Relaxed structures from a DFT study of an O vacancy near the interface of amorphous HfO2 on amorphous InGaZn4O7

They can include metastable forms and reference structures, such as a clean host or a free molecule. Learned potentials proposed many of the starting structures, and made any amorphous part.

A reaction's end (Ga11HHf40In11O156Zn44, charge +1), relaxed in r2SCAN:
263
Lattice="11 0 0 0 11 0 0 0 26.5684" pbc="T T T"
O 4.485 8.629 0.067
O 2.982 6.519 0.632
O 10.899 7.191 0.579
In 1.473 2.62 0.833
O 6.975 9.05 0.864
Zn 7.357 7.144 1.125
O 1.844 10.056 1.161
O 6.198 5.586 1.28
Zn 10.979 10.852 1.317
Zn 5.954 1.803 1.431
Zn 2.942 8.469 1.369
O 1.35 4.587 1.462
O 5.188 10.982 1.483
In 8.313 10.57 1.624
Zn 4.439 6.014 1.926
O 10.883 1.789 2.05
Zn 3.339 0.128 2.078
O 7.743 1.521 2.336
Zn 10.247 7.859 2.296
O 2.623 1.899 2.444
Zn 5.68 9.218 2.435
O 5.33 3.322 2.478
O 8.871 4.192 2.685
Zn 6.897 4.378 2.691
O 4.319 7.895 2.749
Ga 9.259 2.424 2.796
O 8.453 7.295 2.771
Zn 1.508 5.222 3.248
O 3.48 5.518 3.606
O 7.092 10.003 3.574
Zn 0.978 1.921 3.728
In 3.742 3.249 3.726
O 0.13 6.514 3.682
O 10.349 9.143 3.938
O 3.965 10.629 3.937
In 9 5.74 4.148
Zn 5.79 0.262 4.333
O 1.746 3.582 4.444
Ga 3.751 7.197 4.448
O 9.934 1.887 4.517
O 2.245 8.376 4.546
Zn 8.22 8.759 4.51
O 7.033 4.921 4.612
Zn 10.148 10.946 4.669
Ga 0.475 7.93 4.833
O 5.031 2.091 4.998
O 1.274 0.337 5.065
Ga 2.755 10.085 5.147
Zn 6.36 3.39 5.488
O 8.263 7.225 5.674
O 5.08 7.449 5.662
O 10.002 4.964 5.867
Zn 0.995 4.683 5.952
Zn 9.537 3.066 6.109
Zn 6.504 6.168 6.113
O 8.895 10.4 6.068
O 6.01 10.88 6.34
O 2.249 6.056 6.415
Ga 1.173 1.359 6.636
O 0.077 7.943 6.608
Zn 4.663 1.319 6.739
O 7.748 2.437 6.728
Zn 5.361 9.032 6.745
O 3.344 9.593 6.849
Ga 7.685 0.517 6.908
O 0.423 2.989 6.928
O 5.333 4.53 6.883
In 9.449 6.581 7.335
O 2.844 1.184 7.397
Zn 10.175 9.579 7.356
Zn 3.671 5.277 7.471
O 0.119 0.283 7.704
Zn 1.901 7.558 7.67
O 7.612 5.541 7.964
O 6.342 8.357 8.333
In 6.57 3.663 8.419
Ga 2.674 10.469 8.442
O 5.232 2.023 8.482
O 7.712 0.273 8.722
Zn 0.646 3.896 8.721
O 10.69 5.585 8.732
O 9.4 8.403 8.748
O 1.496 9.077 8.848
O 2.602 4.139 8.912
O 3.51 6.892 8.875
Zn 3.32 2.354 9.2
Ga 0.245 0.934 9.434
Zn 4.629 8.372 9.437
Zn 5.757 0.551 9.598
In 6.725 6.468 9.602
O 4.206 10.266 9.578
O 2.045 0.769 9.823
O 10.68 2.603 9.813
In 7.709 9.353 9.788
O 5.36 4.887 10.039
In 10.954 8.957 10.305
Zn 8.287 1.359 10.401
O 7.377 3.118 10.396
O 10.106 10.89 10.378
In 3.308 5.497 10.458
Ga 10.28 5.926 10.467
O 6.054 8.009 10.847
O 8.427 6.128 10.872
O 4.078 2.097 11.035
O 0.541 7.122 11.065
O 6.912 10.996 11.078
Zn 5.586 3.341 11.363
O 8.938 8.878 11.495
In 3.33 10.989 11.512
Zn 8.417 4.272 11.622
O 10.417 4.559 11.721
Zn 10.778 2.634 11.772
O 1.587 9.8 11.922
O 2.286 4.593 12.084
O 3.716 6.883 12.113
Zn 2.072 7.957 12.153
Zn 9.409 10.637 12.238
O 9.086 1.611 12.28
Zn 2.752 2.669 12.398
Zn 8.29 7.395 12.531
Ga 5.17 7.957 12.553
O 4.706 9.743 12.578
Zn 6.377 10.784 12.923
O 1.02 1.828 12.985
Zn 0.581 5.45 13.055
O 5.145 4.012 13.16
O 6.539 7.041 13.416
O 3.714 0.949 13.456
O 8.18 4.115 13.554
Zn 3.493 5.136 13.605
Zn 1.044 10.877 13.679
O 6.538 1.617 13.769
Ga 8.265 2.28 13.84
O 1.383 7.132 13.762
O 9.538 6.679 13.866
O 10.204 9.994 13.877
Zn 6.477 5.098 13.961
Zn 10.737 8.139 14.293
O 7.142 9.602 14.288
O 2.961 3.22 14.401
O 10.941 4.284 14.633
Zn 4.078 10.276 14.594
Hf 4.809 2.239 14.673
O 4.509 8.233 14.739
O 2.176 9.758 14.887
Hf 1.144 2.709 14.987
O 9.296 1.532 15.169
Hf 9.275 5.266 15.309
O 3.105 5.775 15.431
Hf 2.569 7.731 15.396
Hf 8.726 10.341 15.364
Hf 6.495 7.853 15.524
O 7.254 5.903 15.6
O 0.964 0.891 15.651
O 4.764 0.695 16.024
O 5.115 3.778 16.033
O 0.628 7.969 16.13
O 8.453 8.354 16.105
O 8.197 3.775 16.226
O 7.527 0.469 16.56
O 10.224 10.015 16.629
O 1.858 3.307 16.82
Hf 1.293 10.275 16.857
O 5.369 6.558 17.016
O 5.866 9.094 17.041
Hf 3.401 4.64 17.098
O 9.804 6.024 17.101
Hf 8.738 2.079 17.195
O 2.876 8.749 17.19
Hf 6.599 4.718 17.357
Hf 10.081 8.031 17.429
Hf 5.827 0.06 17.674
O 10.267 3.511 18.048
O 1.942 0.642 18.148
Hf 4.449 7.917 18.184
O 10.146 1.035 18.291
O 7.245 2.847 18.317
O 2.981 6.204 18.337
Hf 0.917 2.281 18.507
O 4.891 4.262 18.495
O 0.329 9.363 18.626
O 7.686 5.835 18.743
O 8.751 8.653 18.911
O 7.471 0.24 19.026
O 4.65 9.881 18.983
O 5.091 1.474 19.223
O 2.312 3.77 19.235
Hf 9.584 5.104 19.151
O 0.298 6.787 19.288
Hf 9.359 10.599 19.536
O 5.61 7.405 19.831
Hf 4.191 3.21 20.068
Hf 1.854 5.635 20.081
Hf 7.652 7.629 20.231
Hf 7.204 1.971 20.289
Hf 1.073 8.732 20.339
O 8.65 3.627 20.359
O 0.606 1.99 20.518
O 2.761 7.53 20.633
Hf 4.348 10.956 20.6
O 10.941 4.657 20.739
O 8.976 1.102 20.837
O 8.993 6.386 20.898
O 2.404 10.217 20.893
O 10.896 10.332 21.013
O 5.909 3.416 21.084
O 3.323 1.659 21.183
O 3.548 4.917 21.243
O 8.395 9.51 21.302
O 6.159 0.521 21.446
Hf 9.984 2.729 21.567
Hf 4.683 7.379 21.667
Hf 1.561 0.793 21.903
O 4.789 9.421 21.887
O 0.04 7.901 21.964
O 6.754 7.941 22.127
O 1.432 5.865 22.345
Hf 10.228 5.864 22.406
O 7.86 2.532 22.66
O 5.7 5.884 22.669
Hf 6.668 10.015 22.681
Hf 9.919 9.882 22.776
O 1.698 3.05 22.89
Hf 6.529 4.048 22.941
O 10.781 1.135 22.965
O 10.306 3.93 23.212
Hf 2.883 4.517 23.15
O 8.274 5.483 23.38
O 3.593 7.521 23.404
O 1.016 9.668 23.439
Hf 1.562 7.663 23.475
O 4.624 3.42 23.595
O 8.338 10.876 23.584
O 8.962 8.214 23.703
O 2.35 0.806 23.861
Hf 7.072 7.035 24.03
O 5.769 0.573 24.248
Hf 0.499 2.434 24.524
O 10.976 6.657 24.463
O 6.211 8.902 24.488
Hf 7.735 1.522 24.645
Hf 4.069 1.831 24.849
O 2.48 5.697 24.799
Zn 9.149 4.149 24.89
O 7.193 3.597 24.95
O 9.534 2.094 25.144
O 5.6 6.109 25.227
Hf 1.83 10.414 25.336
Hf 3.94 7.17 25.448
O 2.018 8.33 25.38
O 10.376 9.873 25.424
O 2.415 2.929 25.503
Hf 9.797 7.891 25.53
H 9.877 10.684 25.596
O 0.033 4.143 25.745
O 3.716 0.011 25.808
O 8.171 6.897 25.877
O 0.778 0.975 26.126
Hf 5.693 10.209 26.066
O 7.389 0.422 26.328
O 5.142 2.57 26.341
Zn 5.929 4.386 26.274
Hf 1.13 5.729 26.403

A reaction's end (Ga11HHf40In11O156Zn44, charge +1), relaxed in HSE06:
263
Lattice="11 0 0 0 11 0 0 0 26.5684" pbc="T T T"
O 4.49 8.643 0.051
O 3.057 6.47 0.567
O 10.961 7.09 0.574
In 1.52 2.648 0.805
O 6.898 9.07 0.906
Zn 7.383 7.169 1.088
Zn 10.96 10.964 1.063
O 1.905 10.06 1.158
O 6.227 5.6 1.259
Zn 2.923 8.416 1.301
Zn 5.775 1.925 1.417
O 1.397 4.584 1.429
O 5.227 0.038 1.512
In 7.884 10.732 1.701
Zn 4.438 5.94 1.929
O 10.845 1.797 1.991
H 9.628 10.37 2.014
Zn 3.329 0.118 2.062
Zn 10.278 7.636 2.282
O 7.65 1.689 2.351
O 2.613 1.903 2.432
Zn 5.581 9.182 2.45
O 5.221 3.448 2.466
O 8.877 4.223 2.7
Zn 6.888 4.385 2.676
O 4.258 7.85 2.735
Ga 9.259 2.456 2.775
O 8.454 7.283 2.782
Zn 1.49 5.19 3.225
O 3.442 5.507 3.63
O 7.008 9.991 3.606
Zn 0.946 1.893 3.681
O 0.118 6.461 3.729
In 3.689 3.252 3.755
O 10.323 9.098 3.935
O 3.925 10.586 3.924
In 8.952 5.718 4.188
Zn 5.707 0.243 4.381
O 1.697 3.557 4.429
Ga 3.718 7.188 4.437
Zn 8.239 8.71 4.421
O 9.915 1.864 4.475
O 6.996 4.901 4.605
O 2.211 8.35 4.588
Zn 10.145 10.915 4.669
Ga 0.44 7.909 4.847
O 4.981 2.102 4.996
O 1.254 0.331 5.06
Ga 2.718 10.066 5.148
Zn 6.333 3.381 5.511
O 5.046 7.453 5.646
O 8.231 7.207 5.672
Zn 0.948 4.655 5.943
O 9.953 4.939 5.883
Zn 9.518 3.028 6.094
Zn 6.461 6.164 6.097
O 8.884 10.422 6.069
O 5.984 10.886 6.357
O 2.194 6.007 6.464
Ga 1.157 1.341 6.637
O 0.027 7.918 6.614
O 7.724 2.423 6.721
Zn 4.635 1.325 6.753
Zn 5.331 9.022 6.76
O 3.338 9.629 6.843
Ga 7.662 0.511 6.911
O 0.391 2.96 6.927
O 5.318 4.532 6.899
In 9.41 6.562 7.338
O 2.819 1.189 7.403
Zn 10.131 9.567 7.351
Zn 3.639 5.257 7.501
O 0.13 0.249 7.708
Zn 1.837 7.496 7.713
O 7.592 5.533 7.989
O 6.314 8.346 8.35
In 6.544 3.671 8.433
Ga 2.653 10.451 8.446
O 5.225 2.027 8.487
O 7.695 0.254 8.719
Zn 0.626 3.89 8.721
O 10.671 5.588 8.732
O 9.364 8.393 8.748
O 1.48 9.053 8.85
O 2.585 4.125 8.944
O 3.486 6.873 8.901
Zn 3.301 2.337 9.209
Ga 0.246 0.912 9.432
Zn 4.611 8.354 9.464
Zn 5.738 0.532 9.584
In 6.717 6.462 9.619
O 4.187 10.252 9.581
O 2.041 0.745 9.82
O 10.687 2.578 9.81
In 7.684 9.345 9.793
O 5.355 4.885 10.044
In 10.921 8.942 10.278
Zn 8.263 1.35 10.404
O 7.364 3.114 10.39
O 10.114 10.87 10.375
In 3.313 5.485 10.473
Ga 10.265 5.927 10.466
O 8.417 6.119 10.872
O 6.053 7.994 10.855
O 4.068 2.077 11.037
O 0.507 7.136 11.064
O 6.9 10.988 11.067
Zn 5.574 3.324 11.365
O 8.92 8.874 11.481
In 3.333 10.979 11.518
Zn 8.421 4.262 11.613
O 10.42 4.554 11.703
Zn 10.772 2.624 11.768
O 1.601 9.811 11.934
O 2.295 4.597 12.09
O 3.711 6.9 12.091
Zn 2.055 7.958 12.146
Zn 9.419 10.622 12.232
O 9.081 1.601 12.271
Zn 2.757 2.668 12.406
Zn 8.288 7.393 12.532
Ga 5.162 7.955 12.565
O 4.708 9.741 12.575
Zn 6.37 10.786 12.919
O 1.023 1.832 12.984
Zn 0.571 5.451 13.055
O 5.148 4.013 13.16
O 6.535 7.044 13.422
O 3.728 0.948 13.454
O 8.18 4.107 13.543
Zn 3.493 5.124 13.614
Zn 1.05 10.87 13.682
O 6.539 1.62 13.759
Ga 8.264 2.275 13.83
O 1.393 7.133 13.764
O 9.55 6.673 13.855
O 10.204 9.991 13.877
Zn 6.487 5.096 13.963
Zn 10.744 8.134 14.296
O 7.153 9.611 14.288
O 2.968 3.21 14.404
O 10.942 4.276 14.624
Zn 4.082 10.28 14.603
Hf 4.816 2.24 14.67
O 4.516 8.232 14.735
O 2.188 9.762 14.901
Hf 1.145 2.703 14.977
O 9.288 1.532 15.158
Hf 9.28 5.265 15.303
O 3.112 5.778 15.432
Hf 2.58 7.734 15.399
Hf 8.733 10.341 15.369
Hf 6.505 7.858 15.526
O 7.269 5.909 15.596
O 0.959 0.895 15.653
O 4.78 0.702 16.021
O 5.123 3.784 16.024
O 0.642 7.989 16.124
O 8.469 8.356 16.095
O 8.2 3.783 16.217
O 7.539 0.472 16.56
O 10.227 10.017 16.638
O 1.865 3.305 16.802
Hf 1.298 10.273 16.853
O 5.399 6.573 17.015
O 5.873 9.1 17.04
Hf 3.413 4.629 17.086
O 9.826 6.029 17.083
Hf 8.745 2.09 17.183
O 2.893 8.741 17.191
Hf 6.617 4.731 17.354
Hf 10.099 8.031 17.424
Hf 5.841 0.063 17.67
O 10.28 3.517 18.014
O 1.942 0.639 18.149
Hf 4.47 7.918 18.192
O 10.152 1.05 18.278
O 7.251 2.843 18.299
O 3.012 6.201 18.315
Hf 0.927 2.289 18.479
O 4.911 4.27 18.477
O 0.349 9.36 18.612
O 7.719 5.829 18.731
O 8.781 8.654 18.904
O 7.487 0.241 19.018
O 4.648 9.89 18.976
Hf 9.608 5.108 19.132
O 5.112 1.47 19.213
O 2.345 3.776 19.193
O 0.335 6.785 19.255
Hf 9.382 10.603 19.506
O 5.667 7.434 19.832
Hf 4.222 3.219 20.044
Hf 1.89 5.644 20.051
Hf 7.22 1.967 20.273
O 8.675 3.616 20.317
Hf 7.695 7.652 20.25
Hf 1.129 8.745 20.316
O 0.607 2.019 20.485
O 2.823 7.532 20.581
Hf 4.368 10.958 20.596
O 10.968 4.666 20.709
O 8.99 1.086 20.836
O 9.03 6.389 20.894
O 2.432 10.215 20.995
O 10.94 10.347 20.975
O 5.934 3.416 21.063
O 3.35 1.67 21.152
O 3.563 4.886 21.228
O 8.4 9.52 21.265
O 6.163 0.54 21.44
Hf 9.982 2.737 21.544
Hf 4.742 7.386 21.669
Hf 1.587 0.871 21.878
O 0.139 7.901 21.909
O 4.839 9.426 21.862
O 6.806 7.96 22.156
O 1.479 5.854 22.316
Hf 10.295 5.866 22.378
O 7.892 2.57 22.643
O 5.754 5.892 22.643
Hf 6.664 10.037 22.689
Hf 9.896 9.979 22.707
O 1.721 2.986 22.846
O 10.781 1.142 22.931
Hf 6.526 4.062 22.927
Hf 2.892 4.476 23.125
O 10.353 3.94 23.169
O 8.365 5.544 23.423
O 3.631 7.565 23.37
Hf 1.593 7.65 23.461
O 4.635 3.408 23.553
O 8.329 10.93 23.558
O 9.027 8.363 23.743
O 0.735 9.567 23.68
O 2.299 0.712 23.861
Hf 7.195 7.104 24.08
O 5.761 0.584 24.237
O 0.051 6.659 24.425
Hf 0.5 2.437 24.502
O 6.205 8.935 24.486
Hf 7.757 1.544 24.643
O 2.548 5.722 24.727
Hf 4.03 1.807 24.814
Zn 9.173 4.186 24.842
O 7.189 3.609 24.916
O 9.535 2.16 25.122
O 5.703 6.161 25.21
O 2.429 2.992 25.412
Hf 4.005 7.184 25.402
O 2.118 8.303 25.361
Hf 1.737 10.354 25.423
Hf 9.982 8.026 25.517
O 0.067 4.151 25.704
O 3.705 0.047 25.834
O 8.28 7.091 25.904
Hf 5.646 10.233 26.039
O 0.839 1.09 26.118
O 10.658 9.767 26.103
Zn 5.938 4.419 26.228
O 7.339 0.464 26.327
O 5.083 2.628 26.293
Hf 1.19 5.701 26.338

A reaction's end (Ga11HHf40In11O156Zn44, charge +1), relaxed in HSE06:
263
Lattice="11 0 0 0 11 0 0 0 26.5684" pbc="T T T"
O 4.499 8.638 0.05
O 3.018 6.503 0.592
O 10.93 7.149 0.574
In 1.472 2.612 0.825
O 6.973 9.062 0.883
Zn 7.363 7.149 1.114
O 1.856 10.062 1.147
O 6.203 5.587 1.265
Zn 2.948 8.454 1.325
Zn 10.942 10.823 1.335
Zn 5.924 1.825 1.422
O 1.388 4.576 1.436
O 5.182 10.993 1.48
In 8.267 10.591 1.707
Zn 4.438 5.993 1.921
O 10.872 1.808 2.022
Zn 3.334 0.133 2.087
Zn 10.262 7.773 2.309
O 7.697 1.561 2.355
O 2.608 1.899 2.437
Zn 5.657 9.223 2.429
O 5.28 3.352 2.453
O 8.86 4.189 2.688
Zn 6.88 4.369 2.683
O 4.3 7.893 2.728
Ga 9.248 2.42 2.774
O 8.454 7.262 2.779
Zn 1.513 5.202 3.23
O 3.475 5.523 3.61
O 7.054 9.98 3.602
Zn 0.955 1.916 3.717
In 3.724 3.239 3.72
O 0.131 6.475 3.707
O 3.943 10.61 3.939
O 10.345 9.092 3.953
In 8.98 5.704 4.161
Zn 5.757 0.246 4.361
O 1.742 3.573 4.431
Ga 3.754 7.209 4.42
Zn 8.225 8.697 4.447
O 9.926 1.878 4.489
O 7.014 4.9 4.604
O 2.236 8.355 4.579
Zn 10.113 10.924 4.625
Ga 0.469 7.895 4.854
O 5.002 2.102 4.997
O 1.266 0.332 5.064
Ga 2.733 10.076 5.152
Zn 6.344 3.383 5.51
O 5.069 7.458 5.643
O 8.251 7.194 5.673
Zn 0.971 4.648 5.944
O 9.976 4.94 5.871
Zn 9.528 3.034 6.097
Zn 6.481 6.162 6.09
O 8.9 10.432 6.073
O 6 10.889 6.353
O 2.204 6.009 6.468
Ga 1.164 1.333 6.641
O 0.049 7.915 6.62
Zn 4.643 1.322 6.744
O 7.735 2.431 6.734
Zn 5.347 9.03 6.751
O 3.346 9.622 6.849
Ga 7.674 0.517 6.913
O 0.406 2.957 6.93
O 5.336 4.54 6.902
In 9.43 6.554 7.332
Zn 10.144 9.567 7.338
O 2.83 1.185 7.408
Zn 3.654 5.259 7.495
O 0.151 0.239 7.721
Zn 1.854 7.501 7.714
O 7.613 5.528 7.995
O 6.326 8.349 8.346
In 6.56 3.667 8.43
Ga 2.66 10.453 8.447
O 5.233 2.029 8.485
O 7.703 0.257 8.723
Zn 0.637 3.889 8.721
O 10.678 5.585 8.738
O 9.376 8.396 8.745
O 2.595 4.126 8.945
O 3.5 6.872 8.901
O 1.5 9.048 8.867
Zn 3.312 2.337 9.206
Ga 0.256 0.913 9.44
Zn 4.618 8.359 9.45
Zn 5.746 0.532 9.578
In 6.723 6.461 9.61
O 4.195 10.255 9.584
O 2.05 0.747 9.828
O 10.695 2.58 9.813
In 7.693 9.346 9.786
O 5.361 4.888 10.049
In 10.923 8.941 10.271
Zn 8.264 1.353 10.405
O 7.368 3.117 10.395
O 10.121 10.871 10.381
In 3.319 5.484 10.471
Ga 10.266 5.927 10.468
O 6.055 7.993 10.847
O 8.418 6.122 10.877
O 4.069 2.083 11.043
O 0.501 7.139 11.074
O 6.903 10.988 11.068
Zn 5.576 3.328 11.364
O 8.917 8.876 11.481
In 3.334 10.982 11.517
Zn 8.42 4.268 11.617
O 10.418 4.558 11.711
Zn 10.772 2.628 11.768
O 1.605 9.816 11.945
O 2.293 4.603 12.092
O 3.708 6.898 12.098
Zn 2.054 7.961 12.147
Zn 9.415 10.624 12.227
O 9.081 1.607 12.273
Zn 2.756 2.674 12.406
Zn 8.283 7.394 12.531
Ga 5.164 7.956 12.543
O 4.703 9.737 12.578
Zn 6.363 10.789 12.914
O 1.022 1.84 12.99
Zn 0.571 5.457 13.057
O 5.147 4.016 13.163
O 6.523 7.052 13.426
O 3.729 0.948 13.458
O 8.179 4.116 13.551
Zn 3.494 5.134 13.61
Zn 1.046 10.875 13.679
O 6.537 1.622 13.76
Ga 8.259 2.283 13.826
O 1.384 7.143 13.768
O 9.537 6.683 13.868
O 10.195 10.001 13.877
Zn 6.484 5.102 13.964
Zn 10.736 8.145 14.291
O 7.136 9.617 14.292
O 2.966 3.215 14.41
O 10.938 4.289 14.636
Zn 4.074 10.281 14.606
Hf 4.813 2.241 14.669
O 4.499 8.244 14.759
O 2.175 9.772 14.912
Hf 1.141 2.713 14.977
O 9.274 1.541 15.162
Hf 9.276 5.277 15.316
O 3.103 5.786 15.429
Hf 2.565 7.742 15.407
Hf 8.717 10.356 15.361
Hf 6.487 7.866 15.526
O 7.26 5.919 15.601
O 0.948 0.908 15.658
O 4.773 0.71 16.029
O 5.121 3.791 16.024
O 0.624 7.998 16.129
O 8.453 8.369 16.095
O 8.195 3.795 16.229
O 7.526 0.48 16.563
O 10.21 10.034 16.63
O 1.855 3.314 16.807
Hf 1.283 10.286 16.856
O 5.384 6.575 17.019
O 5.863 9.104 17.048
Hf 3.406 4.634 17.078
O 9.816 6.043 17.108
Hf 8.734 2.095 17.186
O 2.87 8.75 17.206
Hf 6.601 4.735 17.353
Hf 10.069 8.055 17.414
Hf 5.832 0.067 17.675
O 10.27 3.523 18.023
O 1.933 0.649 18.152
Hf 4.453 7.925 18.192
O 10.143 1.06 18.283
O 7.246 2.854 18.309
O 2.997 6.201 18.309
Hf 0.92 2.298 18.485
O 4.897 4.269 18.477
O 0.313 9.386 18.615
O 7.693 5.837 18.743
O 8.753 8.664 18.899
O 7.479 0.248 19.02
O 4.644 9.893 18.987
Hf 9.576 5.097 19.143
O 5.107 1.475 19.224
O 2.335 3.777 19.204
O 0.364 6.839 19.311
Hf 9.375 10.608 19.507
O 5.639 7.432 19.834
Hf 4.21 3.221 20.046
Hf 1.892 5.654 20.049
Hf 7.672 7.648 20.235
Hf 7.21 1.967 20.281
O 8.661 3.622 20.333
Hf 1.103 8.731 20.307
O 0.609 2.026 20.497
O 2.82 7.546 20.573
Hf 4.361 10.96 20.607
O 10.957 4.673 20.705
O 8.984 1.091 20.834
O 9.029 6.404 20.874
O 2.423 10.215 20.981
O 10.93 10.35 20.974
O 5.922 3.423 21.067
O 3.341 1.672 21.158
O 3.557 4.908 21.225
O 8.398 9.514 21.272
O 6.164 0.531 21.446
Hf 9.98 2.728 21.554
Hf 4.708 7.407 21.666
Hf 1.583 0.856 21.878
O 0.092 7.939 21.946
O 4.823 9.435 21.891
O 6.782 7.958 22.138
O 1.458 5.888 22.319
Hf 10.277 5.861 22.363
O 7.871 2.552 22.639
O 5.717 5.901 22.656
Hf 9.908 9.929 22.698
Hf 6.672 10.036 22.703
O 10.793 1.156 22.929
O 1.734 3.031 22.886
Hf 6.536 4.062 22.921
Hf 2.899 4.521 23.126
O 10.334 3.945 23.172
O 8.314 5.524 23.363
O 3.585 7.555 23.38
Hf 1.551 7.677 23.49
O 4.633 3.428 23.575
O 8.362 10.902 23.587
O 0.788 9.629 23.655
O 2.334 0.749 23.849
O 8.991 8.316 23.75
Hf 7.105 7.055 24.034
O 5.791 0.565 24.236
O 0.002 6.643 24.435
Hf 0.513 2.427 24.515
O 6.217 8.91 24.489
Hf 7.738 1.536 24.655
Hf 4.066 1.829 24.832
Zn 9.172 4.164 24.843
O 2.507 5.712 24.763
O 7.208 3.617 24.916
O 9.541 2.124 25.109
O 5.631 6.13 25.205
Hf 3.965 7.188 25.419
O 2.066 8.328 25.385
Hf 1.828 10.413 25.406
O 2.437 2.925 25.494
Hf 9.841 7.882 25.524
O 0.065 4.141 25.713
H 9.863 10.586 25.687
O 3.731 0.028 25.804
O 8.206 6.912 25.875
O 10.392 9.821 25.947
O 0.786 1.013 26.101
Hf 5.711 10.221 26.078
Zn 5.945 4.399 26.247
O 7.404 0.434 26.331
O 5.171 2.57 26.295
Hf 1.167 5.708 26.38
